Relaxed structures from a DFT study of the aqueous cleavage of the Ge-Ge bond of Ge(GeH3)(OH)2-GeH3 (a cluster model of germanium) by HF2⁻ with NH4⁺; 3 further explicit waters, its parts already together

They can include metastable forms and fragments. Learned potentials proposed many of the starting structures.

The reactants' complex (2 F, 3 Ge, 19 H, 1 N and 5 O atoms, singlet), relaxed in B3LYP-D4 in a continuum of water:
30
pbc="F F F"
O 1.482 -0.153 1.017
Ge 1.502 0.224 -0.777
O -0.238 -0.006 -1.316
Ge 1.881 2.629 -0.942
Ge 2.907 -1.427 -1.913
F -1.265 -2.285 -0.226
F -2.596 -1.47 1.447
N -0.96 0.754 2.06
O 1.014 -2.873 1.096
O -4.163 0.53 0.288
O -1.835 1.954 -0.39
H 1.408 -1.132 1.144
H -0.609 -0.86 -0.993
H 1.22 3.154 -2.229
H 1.254 3.317 0.284
H 3.392 2.918 -0.983
H 2.982 -1.086 -3.413
H 4.323 -1.396 -1.309
H 2.302 -2.833 -1.736
H -1.959 -1.881 0.629
H -1.592 -0.068 2.048
H -1.296 1.426 1.344
H -0.951 1.186 2.988
H 0.002 0.441 1.783
H 1.635 -3.283 0.474
H 0.184 -2.753 0.578
H -3.696 -0.218 0.71
H -3.434 1.114 -0.009
H -1.647 2.8 -0.823
H -1.25 1.279 -0.828

The products' complex (2 F, 3 Ge, 19 H, 1 N and 5 O atoms, singlet), relaxed in B3LYP-D4 in a continuum of water:
30
pbc="F F F"
O -1.735 1.038 1.445
Ge -0.07 0.705 1.963
O 0.2 -1.013 1.482
Ge 1.576 2.423 1.421
Ge 3.362 -1.048 -0.523
F -3.028 -1.055 -1.451
F -0.198 0.555 3.756
N -0.434 -1.546 -1.278
O -3.364 -1.045 1.098
O 0.279 1.013 -2.412
O -2.189 1.454 -1.309
H -1.991 1.474 -0.348
H 1.112 -1.303 1.656
H 1.226 3.632 2.299
H 1.433 2.74 -0.07
H 2.95 1.841 1.764
H 4.851 -1.042 -0.911
H 3.23 -1.366 0.977
H 2.622 -2.122 -1.339
H -2.57 0.545 -1.434
H 0 -0.753 -1.791
H -2.321 0.224 1.405
H -0.093 -2.437 -1.647
H -0.181 -1.455 -0.275
H -3.271 -1.113 0.1
H -3.008 -1.876 1.447
H -0.596 1.279 -2.026
H -1.484 -1.463 -1.382
H 0.942 1.383 -1.809
H 2.747 0.33 -0.808

An intermediate (2 F, 3 Ge, 19 H, 1 N and 5 O atoms, singlet), relaxed in B3LYP-D4 in a continuum of water:
30
pbc="F F F"
O -1.336 1.277 1.172
Ge -0.054 0.67 2.269
O 0.552 -0.915 1.655
Ge 1.597 2.354 2.89
Ge 2.391 0.53 -1.186
F -1.898 0.46 -2.431
F -1.003 0.05 3.654
N -0.33 -1.753 -2.345
O -2.906 -0.486 -0.079
O -1.09 -2.562 0.263
O -0.518 1.989 -1.223
H -0.808 1.829 -0.268
H 1.348 -0.787 1.096
H 2.119 2.937 1.573
H 2.689 1.616 3.672
H 0.872 3.396 3.747
H 2.703 -0.294 0.158
H 2.43 -0.772 -2.124
H 3.91 0.936 -1.44
H -1.142 1.309 -1.814
H -0.94 -0.91 -2.484
H -1.953 0.572 0.808
H 0.658 -1.459 -2.336
H -0.568 -2.187 -1.426
H -2.653 -0.177 -0.979
H -2.403 -1.321 0.043
H -0.478 -2.045 0.846
H -0.477 -2.429 -3.101
H -1.155 -3.45 0.646
H 0.441 1.622 -1.258

An intermediate (2 F, 3 Ge, 19 H, 1 N and 5 O atoms, singlet), relaxed in B3LYP-D4 in a continuum of water:
30
pbc="F F F"
O -1.845 0.198 -0.218
Ge -0.566 0.392 -1.552
O -0.676 2.305 -1.47
Ge -1.405 -0.02 -3.805
Ge 1.75 0.323 -0.784
F -0.608 -1.767 -1.429
F -0.012 0.065 3.457
N 1.615 -1.826 2.458
O 0.063 3.364 0.846
O -1.277 1.419 2.014
O 0.391 -3.255 0.412
H -1.979 -0.757 -0.099
H -1.535 2.637 -1.77
H -2.711 -0.837 -3.73
H -0.368 -0.829 -4.61
H -1.688 1.299 -4.557
H 1.804 0.614 0.729
H 2.574 1.408 -1.508
H 2.4 -1.049 -1.045
H -0.641 0.75 2.716
H 1.13 -2.358 1.688
H 2.461 -1.386 2.081
H 0.979 -1.082 2.843
H 1.883 -2.473 3.206
H -1.519 0.9 1.178
H -0.181 3.018 -0.064
H 1.023 3.252 0.911
H -0.719 2.187 1.675
H -0.334 -3.815 0.728
H -0.011 -2.678 -0.302
